Relaxed structures from a DFT study of Ir(cod)Cp adsorbed on Ir(211)

They can include metastable forms and reference structures, such as a clean host or a free molecule. Learned potentials proposed many of the starting structures, and made any amorphous part.

A slab (C13H17Ir121), relaxed in rev-vdW-DF2 with the first 60 atoms held:
151
Lattice="13.643 0 0 -2.7286 13.3674 0 0 0 30" pbc="T T F"
Ir 6.822 0 6
Ir -0.273 1.337 6
Ir 6.276 2.674 6
Ir -0.819 4.01 6
Ir 5.73 5.347 6
Ir -1.364 6.684 6
Ir 5.184 8.02 6
Ir -1.91 9.357 6
Ir 4.639 10.694 6
Ir -2.456 12.031 6
Ir 2.183 0.446 6.788
Ir 8.732 1.782 6.788
Ir 1.637 3.119 6.788
Ir 8.186 4.456 6.788
Ir 1.091 5.792 6.788
Ir 7.64 7.129 6.788
Ir 0.546 8.466 6.788
Ir 7.094 9.803 6.788
Ir 0 11.139 6.788
Ir 6.549 12.476 6.788
Ir 11.187 0.891 7.575
Ir 4.093 2.228 7.575
Ir 10.642 3.565 7.575
Ir 3.547 4.901 7.575
Ir 10.096 6.238 7.575
Ir 3.002 7.575 7.575
Ir 9.55 8.912 7.575
Ir 2.456 10.248 7.575
Ir 9.004 11.585 7.575
Ir 1.91 12.922 7.575
Ir 0 0 8.363
Ir 6.549 1.337 8.363
Ir -0.546 2.674 8.363
Ir 6.003 4.01 8.363
Ir -1.091 5.347 8.363
Ir 5.457 6.684 8.363
Ir -1.637 8.02 8.363
Ir 4.912 9.357 8.363
Ir -2.183 10.694 8.363
Ir 4.366 12.031 8.363
Ir 9.004 0.446 9.151
Ir 1.91 1.782 9.151
Ir 8.459 3.119 9.151
Ir 1.364 4.456 9.151
Ir 7.913 5.792 9.151
Ir 0.819 7.129 9.151
Ir 7.367 8.466 9.151
Ir 0.273 9.803 9.151
Ir 6.822 11.139 9.151
Ir -0.273 12.476 9.151
Ir 4.366 0.891 9.938
Ir 10.914 2.228 9.938
Ir 3.82 3.565 9.938
Ir 10.369 4.901 9.938
Ir 3.274 6.238 9.938
Ir 9.823 7.575 9.938
Ir 2.729 8.912 9.938
Ir 9.277 10.248 9.938
Ir 2.183 11.585 9.938
Ir 8.732 12.922 9.938
Ir 13.345 1.332 10.72
Ir 6.248 2.669 10.72
Ir 12.799 4.008 10.72
Ir 5.702 5.338 10.72
Ir 12.254 6.68 10.723
Ir 5.159 8.016 10.72
Ir 11.708 9.351 10.721
Ir 4.608 10.691 10.721
Ir 11.162 12.026 10.72
Ir 4.064 13.363 10.721
Ir 2.147 0.438 11.454
Ir 8.694 1.775 11.455
Ir 1.603 3.114 11.452
Ir 8.149 4.449 11.455
Ir 1.061 5.788 11.457
Ir 7.606 7.122 11.455
Ir 0.516 8.459 11.457
Ir 7.06 9.796 11.455
Ir -0.033 11.131 11.452
Ir 6.508 12.469 11.455
Ir 11.191 0.893 12.261
Ir 4.094 2.239 12.261
Ir 10.645 3.566 12.261
Ir 3.542 4.927 12.293
Ir 10.099 6.239 12.261
Ir 3.005 7.576 12.295
Ir 9.554 8.913 12.26
Ir 2.46 10.223 12.294
Ir 9.009 11.587 12.261
Ir 1.915 12.913 12.261
Ir 13.63 -0.001 13.143
Ir 6.539 1.336 13.14
Ir 13.089 2.674 13.144
Ir 5.998 4.011 13.146
Ir 5.463 6.686 13.115
Ir 4.917 9.36 13.114
Ir 11.452 10.694 13.144
Ir 4.36 12.03 13.145
Ir 12.542 5.344 13.15
Ir 11.996 8.022 13.151
Ir 8.982 0.441 13.781
Ir 1.88 1.773 13.777
Ir 8.435 3.116 13.782
Ir 1.331 4.438 13.778
Ir 7.894 5.789 13.782
Ir 0.771 7.121 13.766
Ir 7.354 8.463 13.783
Ir 0.233 9.808 13.779
Ir 6.803 11.137 13.782
Ir -0.304 12.474 13.777
Ir 4.254 0.869 14.499
Ir 10.807 2.207 14.502
Ir 3.712 3.511 14.501
Ir 10.264 4.88 14.504
Ir 9.721 7.553 14.506
Ir 9.174 10.23 14.505
Ir 2.062 11.593 14.502
Ir 8.626 12.902 14.504
Ir 3.212 6.2 14.564
Ir 2.658 8.923 14.568
H 5.778 8.143 16.529
C 4.131 6.59 16.561
C 3.654 8.922 16.564
C 2.665 6.747 16.672
C 4.722 7.926 16.689
C 2.368 8.203 16.666
H 4.681 5.674 16.779
H 3.8 9.976 16.798
H 1.961 5.992 17.018
H 1.429 8.621 17.026
Ir 3.766 7.697 18.595
H 6.331 7.107 19.113
H 5.676 9.418 19.345
C 5.464 7.306 19.757
H 1.39 8.29 19.763
H 2.107 5.992 19.893
C 5.077 8.689 19.905
C 2.389 8.108 20.18
H 5.444 5.265 20.345
C 2.808 6.746 20.27
H 2.546 10.17 20.666
C 5.23 6.242 20.809
C 2.897 9.214 21.084
C 4.435 9.235 21.176
C 3.78 6.249 21.332
H 4.778 10.267 21.341
H 3.495 5.231 21.636
H 5.952 6.352 21.64
H 4.785 8.658 22.046
H 2.443 9.132 22.09
H 3.694 6.872 22.235

A slab (C13H17Ir121), relaxed in rev-vdW-DF2 with the first 60 atoms held:
151
Lattice="13.643 0 0 -2.7286 13.3674 0 0 0 30" pbc="T T F"
Ir 6.822 0 6
Ir -0.273 1.337 6
Ir 6.276 2.674 6
Ir -0.819 4.01 6
Ir 5.73 5.347 6
Ir -1.364 6.684 6
Ir 5.184 8.02 6
Ir -1.91 9.357 6
Ir 4.639 10.694 6
Ir -2.456 12.031 6
Ir 2.183 0.446 6.788
Ir 8.732 1.782 6.788
Ir 1.637 3.119 6.788
Ir 8.186 4.456 6.788
Ir 1.091 5.792 6.788
Ir 7.64 7.129 6.788
Ir 0.546 8.466 6.788
Ir 7.094 9.803 6.788
Ir 0 11.139 6.788
Ir 6.549 12.476 6.788
Ir 11.187 0.891 7.575
Ir 4.093 2.228 7.575
Ir 10.642 3.565 7.575
Ir 3.547 4.901 7.575
Ir 10.096 6.238 7.575
Ir 3.002 7.575 7.575
Ir 9.55 8.912 7.575
Ir 2.456 10.248 7.575
Ir 9.004 11.585 7.575
Ir 1.91 12.922 7.575
Ir 0 0 8.363
Ir 6.549 1.337 8.363
Ir -0.546 2.674 8.363
Ir 6.003 4.01 8.363
Ir -1.091 5.347 8.363
Ir 5.457 6.684 8.363
Ir -1.637 8.02 8.363
Ir 4.912 9.357 8.363
Ir -2.183 10.694 8.363
Ir 4.366 12.031 8.363
Ir 9.004 0.446 9.151
Ir 1.91 1.782 9.151
Ir 8.459 3.119 9.151
Ir 1.364 4.456 9.151
Ir 7.913 5.792 9.151
Ir 0.819 7.129 9.151
Ir 7.367 8.466 9.151
Ir 0.273 9.803 9.151
Ir 6.822 11.139 9.151
Ir -0.273 12.476 9.151
Ir 4.366 0.891 9.938
Ir 10.914 2.228 9.938
Ir 3.82 3.565 9.938
Ir 10.369 4.901 9.938
Ir 3.274 6.238 9.938
Ir 9.823 7.575 9.938
Ir 2.729 8.912 9.938
Ir 9.277 10.248 9.938
Ir 2.183 11.585 9.938
Ir 8.732 12.922 9.938
Ir 13.345 1.332 10.72
Ir 6.248 2.669 10.72
Ir 12.799 4.007 10.72
Ir 5.702 5.338 10.72
Ir 12.254 6.68 10.722
Ir 5.159 8.016 10.72
Ir 11.709 9.351 10.721
Ir 4.609 10.691 10.721
Ir 11.162 12.026 10.72
Ir 4.064 13.363 10.721
Ir 2.147 0.438 11.454
Ir 8.693 1.775 11.455
Ir 1.604 3.114 11.452
Ir 8.149 4.448 11.455
Ir 1.06 5.787 11.457
Ir 7.605 7.122 11.456
Ir 0.516 8.459 11.456
Ir 7.061 9.796 11.454
Ir -0.033 11.131 11.453
Ir 6.508 12.469 11.455
Ir 11.191 0.893 12.261
Ir 4.094 2.239 12.261
Ir 10.644 3.565 12.26
Ir 3.542 4.928 12.295
Ir 10.099 6.239 12.261
Ir 3.004 7.577 12.295
Ir 9.554 8.913 12.26
Ir 2.46 10.224 12.292
Ir 9.009 11.587 12.261
Ir 1.915 12.913 12.261
Ir 13.63 -0.001 13.143
Ir 6.539 1.336 13.141
Ir 13.089 2.674 13.144
Ir 5.998 4.011 13.146
Ir 12.541 5.343 13.149
Ir 5.464 6.687 13.116
Ir 4.917 9.36 13.116
Ir 11.451 10.693 13.144
Ir 4.36 12.03 13.145
Ir 11.997 8.021 13.152
Ir 8.982 0.441 13.781
Ir 1.879 1.772 13.777
Ir 8.435 3.116 13.782
Ir 1.33 4.437 13.778
Ir 7.894 5.789 13.783
Ir 0.771 7.119 13.765
Ir 7.354 8.464 13.784
Ir 0.233 9.808 13.779
Ir 6.802 11.137 13.781
Ir -0.304 12.473 13.777
Ir 4.254 0.869 14.499
Ir 10.807 2.207 14.502
Ir 3.711 3.51 14.501
Ir 10.264 4.879 14.504
Ir 9.721 7.553 14.506
Ir 9.174 10.23 14.505
Ir 2.063 11.592 14.501
Ir 8.626 12.902 14.504
Ir 3.212 6.197 14.563
Ir 2.656 8.921 14.568
C 4.115 6.594 16.565
C 2.339 8.211 16.643
H 5.753 8.157 16.571
C 3.627 8.926 16.571
C 2.645 6.756 16.701
C 4.695 7.933 16.71
H 4.668 5.677 16.769
H 3.768 9.975 16.828
H 1.927 5.992 16.993
H 1.404 8.628 17.013
Ir 3.711 7.611 18.599
H 6.318 7.44 19.22
H 5.272 9.597 19.498
H 1.221 7.764 19.676
H 2.307 5.614 19.756
C 5.405 7.466 19.828
C 4.785 8.755 20.006
C 2.219 7.733 20.133
C 2.858 6.457 20.19
H 5.703 5.428 20.346
H 2.017 9.773 20.69
C 5.307 6.335 20.83
C 2.499 8.869 21.096
C 3.854 6.079 21.279
C 4.008 9.134 21.264
H 3.73 5.015 21.529
H 4.171 10.199 21.485
H 5.961 6.53 21.701
H 4.409 8.582 22.128
H 2.02 8.678 22.075
H 3.626 6.636 22.201

A slab (C13H17Ir121), relaxed in rev-vdW-DF2 with the first 60 atoms held:
151
Lattice="13.643 0 0 -2.7286 13.3674 0 0 0 30" pbc="T T F"
Ir 6.822 0 6
Ir -0.273 1.337 6
Ir 6.276 2.674 6
Ir -0.819 4.01 6
Ir 5.73 5.347 6
Ir -1.364 6.684 6
Ir 5.184 8.02 6
Ir -1.91 9.357 6
Ir 4.639 10.694 6
Ir -2.456 12.031 6
Ir 2.183 0.446 6.788
Ir 8.732 1.782 6.788
Ir 1.637 3.119 6.788
Ir 8.186 4.456 6.788
Ir 1.091 5.792 6.788
Ir 7.64 7.129 6.788
Ir 0.546 8.466 6.788
Ir 7.094 9.803 6.788
Ir 0 11.139 6.788
Ir 6.549 12.476 6.788
Ir 11.187 0.891 7.575
Ir 4.093 2.228 7.575
Ir 10.642 3.565 7.575
Ir 3.547 4.901 7.575
Ir 10.096 6.238 7.575
Ir 3.002 7.575 7.575
Ir 9.55 8.912 7.575
Ir 2.456 10.248 7.575
Ir 9.004 11.585 7.575
Ir 1.91 12.922 7.575
Ir 0 0 8.363
Ir 6.549 1.337 8.363
Ir -0.546 2.674 8.363
Ir 6.003 4.01 8.363
Ir -1.091 5.347 8.363
Ir 5.457 6.684 8.363
Ir -1.637 8.02 8.363
Ir 4.912 9.357 8.363
Ir -2.183 10.694 8.363
Ir 4.366 12.031 8.363
Ir 9.004 0.446 9.151
Ir 1.91 1.782 9.151
Ir 8.459 3.119 9.151
Ir 1.364 4.456 9.151
Ir 7.913 5.792 9.151
Ir 0.819 7.129 9.151
Ir 7.367 8.466 9.151
Ir 0.273 9.803 9.151
Ir 6.822 11.139 9.151
Ir -0.273 12.476 9.151
Ir 4.366 0.891 9.938
Ir 10.914 2.228 9.938
Ir 3.82 3.565 9.938
Ir 10.369 4.901 9.938
Ir 3.274 6.238 9.938
Ir 9.823 7.575 9.938
Ir 2.729 8.912 9.938
Ir 9.277 10.248 9.938
Ir 2.183 11.585 9.938
Ir 8.732 12.922 9.938
Ir 13.345 1.331 10.721
Ir 6.249 2.669 10.721
Ir 12.799 4.007 10.722
Ir 5.702 5.338 10.721
Ir 12.255 6.679 10.724
Ir 5.158 8.015 10.718
Ir 11.709 9.351 10.722
Ir 4.609 10.691 10.719
Ir 11.162 12.026 10.722
Ir 4.067 13.364 10.721
Ir 2.145 0.438 11.454
Ir 8.693 1.775 11.456
Ir 1.602 3.115 11.453
Ir 8.148 4.448 11.456
Ir 1.061 5.786 11.457
Ir 7.606 7.123 11.456
Ir 0.515 8.46 11.456
Ir 7.057 9.795 11.455
Ir -0.035 11.131 11.451
Ir 6.509 12.469 11.456
Ir 11.19 0.893 12.259
Ir 4.093 2.238 12.259
Ir 10.643 3.565 12.26
Ir 3.541 4.921 12.29
Ir 10.099 6.239 12.262
Ir 3.01 7.575 12.286
Ir 9.555 8.913 12.261
Ir 2.461 10.238 12.277
Ir 9.006 11.586 12.26
Ir 1.914 12.918 12.258
Ir 6.539 1.337 13.141
Ir 13.084 2.669 13.142
Ir 5.996 4.012 13.148
Ir 5.464 6.686 13.118
Ir 12 8.02 13.15
Ir 4.914 9.362 13.123
Ir 11.45 10.692 13.143
Ir 4.359 12.031 13.145
Ir 10.9 13.364 13.146
Ir 12.545 5.345 13.152
Ir 8.981 0.442 13.782
Ir 1.878 1.772 13.777
Ir 8.434 3.116 13.782
Ir 1.33 4.435 13.78
Ir 7.895 5.788 13.783
Ir 0.775 7.119 13.776
Ir 7.351 8.464 13.782
Ir 0.242 9.805 13.782
Ir 6.802 11.138 13.783
Ir -0.304 12.473 13.777
Ir 4.254 0.868 14.499
Ir 10.807 2.207 14.502
Ir 3.713 3.505 14.5
Ir 10.264 4.879 14.504
Ir 9.719 7.554 14.506
Ir 2.64 8.917 14.537
Ir 9.173 10.229 14.505
Ir 2.063 11.591 14.502
Ir 8.625 12.902 14.504
Ir 3.223 6.209 14.561
C 4.112 7.098 16.334
H 5.162 6.801 16.351
C 3.688 8.527 16.39
H 4.425 9.325 16.516
C 2.982 6.283 16.876
H 3.019 5.221 17.112
C 2.367 8.529 17.087
C 1.925 7.181 17.293
H 1.781 9.421 17.298
H 0.921 6.876 17.581
Ir 3.611 7.582 18.663
H 5.865 6.099 18.882
H 4.046 10.089 19.487
C 5.312 6.717 19.601
H 6.885 8.144 19.588
H 3.841 5.146 19.778
H 1.902 9.132 20.047
C 4.069 9.135 20.027
C 4.113 6.143 20.145
C 6.164 7.747 20.318
C 2.789 8.555 20.338
C 5.318 8.908 20.873
H 5.918 9.829 20.883
H 6.764 7.272 21.117
H 1.546 7.171 21.362
C 3.592 6.472 21.539
C 2.55 7.606 21.493
H 5.03 8.722 21.919
H 3.137 5.572 21.977
H 4.433 6.739 22.195
H 2.525 8.161 22.45

A slab (C13H17Ir121), relaxed in rev-vdW-DF2 with the first 60 atoms held:
151
Lattice="13.643 0 0 -2.7286 13.3674 0 0 0 30" pbc="T T F"
Ir 6.822 0 6
Ir -0.273 1.337 6
Ir 6.276 2.674 6
Ir -0.819 4.01 6
Ir 5.73 5.347 6
Ir -1.364 6.684 6
Ir 5.184 8.02 6
Ir -1.91 9.357 6
Ir 4.639 10.694 6
Ir -2.456 12.031 6
Ir 2.183 0.446 6.788
Ir 8.732 1.782 6.788
Ir 1.637 3.119 6.788
Ir 8.186 4.456 6.788
Ir 1.091 5.792 6.788
Ir 7.64 7.129 6.788
Ir 0.546 8.466 6.788
Ir 7.094 9.803 6.788
Ir 0 11.139 6.788
Ir 6.549 12.476 6.788
Ir 11.187 0.891 7.575
Ir 4.093 2.228 7.575
Ir 10.642 3.565 7.575
Ir 3.547 4.901 7.575
Ir 10.096 6.238 7.575
Ir 3.002 7.575 7.575
Ir 9.55 8.912 7.575
Ir 2.456 10.248 7.575
Ir 9.004 11.585 7.575
Ir 1.91 12.922 7.575
Ir 0 0 8.363
Ir 6.549 1.337 8.363
Ir -0.546 2.674 8.363
Ir 6.003 4.01 8.363
Ir -1.091 5.347 8.363
Ir 5.457 6.684 8.363
Ir -1.637 8.02 8.363
Ir 4.912 9.357 8.363
Ir -2.183 10.694 8.363
Ir 4.366 12.031 8.363
Ir 9.004 0.446 9.151
Ir 1.91 1.782 9.151
Ir 8.459 3.119 9.151
Ir 1.364 4.456 9.151
Ir 7.913 5.792 9.151
Ir 0.819 7.129 9.151
Ir 7.367 8.466 9.151
Ir 0.273 9.803 9.151
Ir 6.822 11.139 9.151
Ir -0.273 12.476 9.151
Ir 4.366 0.891 9.938
Ir 10.914 2.228 9.938
Ir 3.82 3.565 9.938
Ir 10.369 4.901 9.938
Ir 3.274 6.238 9.938
Ir 9.823 7.575 9.938
Ir 2.729 8.912 9.938
Ir 9.277 10.248 9.938
Ir 2.183 11.585 9.938
Ir 8.732 12.922 9.938
Ir 13.346 1.333 10.723
Ir 6.251 2.668 10.72
Ir 12.8 4.004 10.721
Ir 5.7 5.344 10.722
Ir 12.254 6.679 10.72
Ir 5.156 8.016 10.722
Ir 11.708 9.352 10.72
Ir 4.611 10.69 10.721
Ir 11.162 12.028 10.721
Ir 4.065 13.359 10.721
Ir 2.153 0.441 11.457
Ir 8.698 1.776 11.455
Ir 1.608 3.113 11.457
Ir 8.151 4.449 11.454
Ir 1.057 5.783 11.452
Ir 7.6 7.122 11.455
Ir 0.509 8.459 11.454
Ir 7.056 9.795 11.456
Ir -0.035 11.135 11.453
Ir 6.512 12.469 11.456
Ir 11.191 0.892 12.262
Ir 4.102 2.23 12.291
Ir 10.646 3.566 12.261
Ir 3.551 4.881 12.29
Ir 10.099 6.24 12.26
Ir 3.006 7.565 12.26
Ir 9.553 8.914 12.259
Ir 2.456 10.261 12.26
Ir 9.007 11.586 12.26
Ir 1.905 12.944 12.291
Ir 6.555 1.341 13.124
Ir 6.01 4.012 13.121
Ir 12.54 5.347 13.143
Ir 5.452 6.682 13.144
Ir 11.992 8.019 13.144
Ir 4.902 9.357 13.14
Ir 11.449 10.692 13.143
Ir 4.36 12.034 13.146
Ir 13.089 2.675 13.152
Ir 10.907 13.366 13.151
Ir 8.986 0.441 13.783
Ir 1.863 1.774 13.77
Ir 8.443 3.116 13.783
Ir 1.322 4.463 13.779
Ir 7.894 5.791 13.782
Ir 0.786 7.127 13.777
Ir 7.344 8.462 13.781
Ir 0.242 9.793 13.776
Ir 6.798 11.136 13.782
Ir -0.308 12.457 13.778
Ir 10.812 2.207 14.506
Ir 10.265 4.882 14.505
Ir 3.154 6.249 14.501
Ir 9.717 7.556 14.504
Ir 2.617 8.89 14.498
Ir 9.17 10.228 14.502
Ir 2.076 11.529 14.5
Ir 8.628 12.9 14.504
Ir 4.299 0.859 14.556
Ir 3.747 3.569 14.554
C 4.813 3.141 16.445
H 6.118 1.28 16.538
C 5.108 1.684 16.463
H 5.587 3.903 16.539
C 3.852 0.975 16.786
C 3.388 3.303 16.789
H 2.925 4.238 17.099
H 1.052 13.298 17.085
C 2.863 1.988 17.154
H 1.808 1.777 17.327
Ir 4.354 2.262 18.675
H 6.911 1.477 19.102
H 6.471 3.839 19.3
C 6.109 1.773 19.79
H 2.135 3.131 19.907
C 5.858 3.173 19.919
H 2.624 0.774 20.079
C 3.138 2.867 20.269
C 3.428 1.457 20.381
H 3.204 13.122 20.426
H 3.513 4.913 20.695
C 5.813 0.754 20.872
C 3.773 3.937 21.134
C 5.307 3.8 21.193
H 5.758 4.793 21.333
C 4.382 0.89 21.429
H 6.56 0.821 21.685
H 1.291 13.272 21.754
H 5.613 3.202 22.064
H 3.333 3.929 22.149
H 4.368 1.53 22.325

A slab (C13H17Ir121), relaxed in rev-vdW-DF2 with the first 60 atoms held:
151
Lattice="13.643 0 0 -2.7286 13.3674 0 0 0 30" pbc="T T F"
Ir 6.822 0 6
Ir -0.273 1.337 6
Ir 6.276 2.674 6
Ir -0.819 4.01 6
Ir 5.73 5.347 6
Ir -1.364 6.684 6
Ir 5.184 8.02 6
Ir -1.91 9.357 6
Ir 4.639 10.694 6
Ir -2.456 12.031 6
Ir 2.183 0.446 6.788
Ir 8.732 1.782 6.788
Ir 1.637 3.119 6.788
Ir 8.186 4.456 6.788
Ir 1.091 5.792 6.788
Ir 7.64 7.129 6.788
Ir 0.546 8.466 6.788
Ir 7.094 9.803 6.788
Ir 0 11.139 6.788
Ir 6.549 12.476 6.788
Ir 11.187 0.891 7.575
Ir 4.093 2.228 7.575
Ir 10.642 3.565 7.575
Ir 3.547 4.901 7.575
Ir 10.096 6.238 7.575
Ir 3.002 7.575 7.575
Ir 9.55 8.912 7.575
Ir 2.456 10.248 7.575
Ir 9.004 11.585 7.575
Ir 1.91 12.922 7.575
Ir 0 0 8.363
Ir 6.549 1.337 8.363
Ir -0.546 2.674 8.363
Ir 6.003 4.01 8.363
Ir -1.091 5.347 8.363
Ir 5.457 6.684 8.363
Ir -1.637 8.02 8.363
Ir 4.912 9.357 8.363
Ir -2.183 10.694 8.363
Ir 4.366 12.031 8.363
Ir 9.004 0.446 9.151
Ir 1.91 1.782 9.151
Ir 8.459 3.119 9.151
Ir 1.364 4.456 9.151
Ir 7.913 5.792 9.151
Ir 0.819 7.129 9.151
Ir 7.367 8.466 9.151
Ir 0.273 9.803 9.151
Ir 6.822 11.139 9.151
Ir -0.273 12.476 9.151
Ir 4.366 0.891 9.938
Ir 10.914 2.228 9.938
Ir 3.82 3.565 9.938
Ir 10.369 4.901 9.938
Ir 3.274 6.238 9.938
Ir 9.823 7.575 9.938
Ir 2.729 8.912 9.938
Ir 9.277 10.248 9.938
Ir 2.183 11.585 9.938
Ir 8.732 12.922 9.938
Ir 13.347 1.333 10.72
Ir 6.248 2.664 10.716
Ir 12.8 4.003 10.721
Ir 5.7 5.344 10.718
Ir 12.255 6.681 10.716
Ir 5.154 8.019 10.717
Ir 11.707 9.354 10.721
Ir 4.613 10.688 10.721
Ir 11.163 12.026 10.721
Ir 4.067 13.359 10.715
Ir 0.512 8.46 11.449
Ir 2.149 0.442 11.455
Ir 8.694 1.774 11.455
Ir 1.607 3.116 11.459
Ir 8.148 4.448 11.458
Ir 1.061 5.782 11.456
Ir 7.597 7.123 11.459
Ir 7.057 9.796 11.455
Ir -0.036 11.134 11.454
Ir 6.511 12.469 11.456
Ir 11.192 0.893 12.262
Ir 4.093 2.245 12.284
Ir 10.645 3.566 12.259
Ir 3.555 4.904 12.321
Ir 10.101 6.24 12.257
Ir 3.012 7.562 12.28
Ir 9.551 8.914 12.26
Ir 2.463 10.241 12.26
Ir 9.01 11.588 12.262
Ir 1.913 12.926 12.258
Ir 13.635 0.002 13.141
Ir 6.545 1.333 13.142
Ir 6.004 4.011 13.088
Ir 12.53 5.351 13.121
Ir 5.451 6.694 13.127
Ir 11.995 8.021 13.149
Ir 4.907 9.353 13.144
Ir 11.449 10.694 13.147
Ir 4.357 12.031 13.142
Ir 13.092 2.673 13.152
Ir 8.982 0.442 13.783
Ir 1.894 1.774 13.788
Ir 8.438 3.112 13.782
Ir 1.328 4.443 13.776
Ir 7.899 5.791 13.78
Ir 0.785 7.134 13.761
Ir 7.35 8.465 13.787
Ir 0.241 9.8 13.775
Ir 6.8 11.136 13.782
Ir -0.302 12.468 13.779
Ir 4.263 0.832 14.496
Ir 10.811 2.208 14.504
Ir 10.259 4.879 14.503
Ir 9.721 7.554 14.505
Ir 2.615 8.909 14.501
Ir 9.173 10.23 14.504
Ir 2.07 11.559 14.499
Ir 8.625 12.902 14.503
Ir 3.775 3.547 14.597
Ir 3.127 6.215 14.577
H 6.118 3.063 15.844
H -0.389 4.849 15.793
H 5.877 5.79 15.905
C 5.219 3.617 16.165
H -0.128 7.043 16.273
H 1.044 3.09 16.522
C 5.413 5.046 16.554
H 2.091 7.546 16.6
C -0.089 4.96 16.849
C 1.048 4.006 17.123
Ir 3.047 4.874 17.109
C 0.261 6.434 17.113
C 1.744 6.721 17.241
C 4.431 3.123 17.326
H 4.082 2.095 17.42
H 12.669 4.646 17.436
C 5.174 5.227 17.928
H -0.25 6.813 18.016
C 1.629 3.923 18.424
C 4.553 4.037 18.433
C 2.521 6.539 18.416
H 5.378 6.133 18.494
H 3.374 7.221 18.506
H 2.049 2.952 18.706
H 0.083 5.046 19.416
H 4.295 3.839 19.471
C 1.138 4.781 19.584
C 1.99 6.044 19.744
H 1.423 6.853 20.243
H 2.852 5.829 20.397
H 1.163 4.19 20.511
